Relaxed structures from a DFT study of the aqueous cleavage of the Si-O bond of Si(OSiH3)2(OCH3)-OSiH3 (a cluster model of SiO2) by F⁻; 3 further explicit waters

They can include metastable forms and fragments. Learned potentials proposed many of the starting structures.

The reactants' complex (1 C, 1 F, 18 H, 7 O and 4 Si atoms, charge -1, singlet), relaxed in B3LYP-D4 in a continuum of water:
31
pbc="F F F"
C -0.103 2.786 0.447
O -0.433 1.415 0.704
Si 0.546 0.137 0.473
O 0.803 -0.08 -1.115
Si 1.545 -1.043 -2.245
O 1.946 0.36 1.246
Si 3.592 0.442 1.278
O -0.232 -1.158 1.066
Si -0.778 -1.798 2.499
F -3.253 -0.432 -1.629
O -1.521 1.238 -2.622
O -3.198 0.681 0.744
O -1.676 -2.461 -1.227
H 0.092 2.942 -0.625
H -0.959 3.401 0.753
H 0.785 3.083 1.028
H 2.809 -0.394 -2.659
H 1.829 -2.37 -1.651
H 0.638 -1.172 -3.405
H 4.08 -0.385 2.405
H 3.999 1.853 1.471
H 4.136 -0.072 -0.002
H -1.176 -0.702 3.411
H 0.309 -2.596 3.111
H -1.933 -2.663 2.184
H -0.704 1.004 -2.155
H -2.196 0.599 -2.259
H -3.251 0.249 -0.15
H -2.276 0.997 0.794
H -2.289 -1.691 -1.39
H -1.129 -2.169 -0.481

The products' complex (1 C, 1 F, 18 H, 7 O and 4 Si atoms, charge -1, singlet), relaxed in B3LYP-D4 in a continuum of water:
31
pbc="F F F"
C -1.52 0.143 2.033
O -1.067 0.029 0.692
Si 0.366 0.878 0.103
O 1.362 0.018 1.13
Si 2.981 0.002 1.406
O 0.058 0.249 -1.407
Si 0.862 0.235 -2.837
O -0.743 -2.548 0.182
Si 0.784 -3.156 0.079
F 1.767 1.733 -0.537
O -2.867 2.872 -0.378
O -0.276 2.353 0.591
O -3.226 0.11 -0.921
H -2.278 -0.633 2.215
H -0.692 -0.001 2.747
H -1.976 1.129 2.215
H 3.225 -0.977 2.493
H 3.74 -0.429 0.206
H 3.48 1.327 1.85
H 2.248 -0.274 -2.696
H 0.902 1.585 -3.455
H 0.116 -0.674 -3.743
H 1.607 -2.448 -0.934
H 0.636 -4.575 -0.326
H 1.501 -3.107 1.38
H -1.965 2.75 -0.011
H -3.121 1.963 -0.643
H 0.305 3.103 0.403
H -2.399 0.023 -0.377
H -2.952 -0.11 -1.823
H -0.856 -1.57 0.362

An intermediate (1 C, 1 F, 18 H, 7 O and 4 Si atoms, charge -1, singlet), relaxed in B3LYP-D4 in a continuum of water:
31
pbc="F F F"
C 0.263 1.154 -2.179
O -0.118 0.082 -1.332
Si -0.195 0.248 0.411
O -0.615 -1.359 0.509
Si -0.989 -2.37 1.749
O -1.351 1.446 0.314
Si -2.176 2.328 1.428
O 1.419 0.697 0.523
Si 2.301 1.264 1.803
F -0.295 0.348 2.185
O 0.889 -2.207 -2.313
O 3.123 -0.909 -1.141
O -2.534 -0.794 -2.281
H -0.412 2.018 -2.058
H 0.212 0.813 -3.224
H 1.294 1.484 -1.967
H -1.287 -3.691 1.143
H 0.144 -2.533 2.693
H -2.187 -1.913 2.495
H -1.271 3.138 2.28
H -3.028 1.474 2.292
H -3.057 3.253 0.671
H 3.626 1.635 1.247
H 2.504 0.228 2.843
H 1.684 2.469 2.404
H 0.598 -2.943 -1.754
H 0.449 -1.405 -1.924
H 2.475 -1.476 -1.609
H 2.551 -0.312 -0.617
H -1.661 -0.505 -1.918
H -2.357 -1.662 -2.672

A reactant or product on its own (1 C, 1 F, 9 H, 3 O and 3 Si atoms, singlet), relaxed in B3LYP-D4 in a continuum of water:
17
pbc="F F F"
C -1.639 1.608 -1.351
O -2.073 0.544 -0.492
Si -1.115 -0.457 0.339
F -2.129 -1.404 1.14
O -0.208 0.31 1.422
Si 1.192 0.93 2.039
O -0.221 -1.376 -0.633
Si 1.202 -2.125 -1.016
H -1.046 2.344 -0.785
H -2.534 2.099 -1.756
H -1.034 1.213 -2.182
H 1.805 -0.071 2.94
H 2.119 1.248 0.928
H 0.855 2.158 2.792
H 0.996 -3.59 -0.961
H 1.591 -1.713 -2.382
H 2.242 -1.719 -0.041
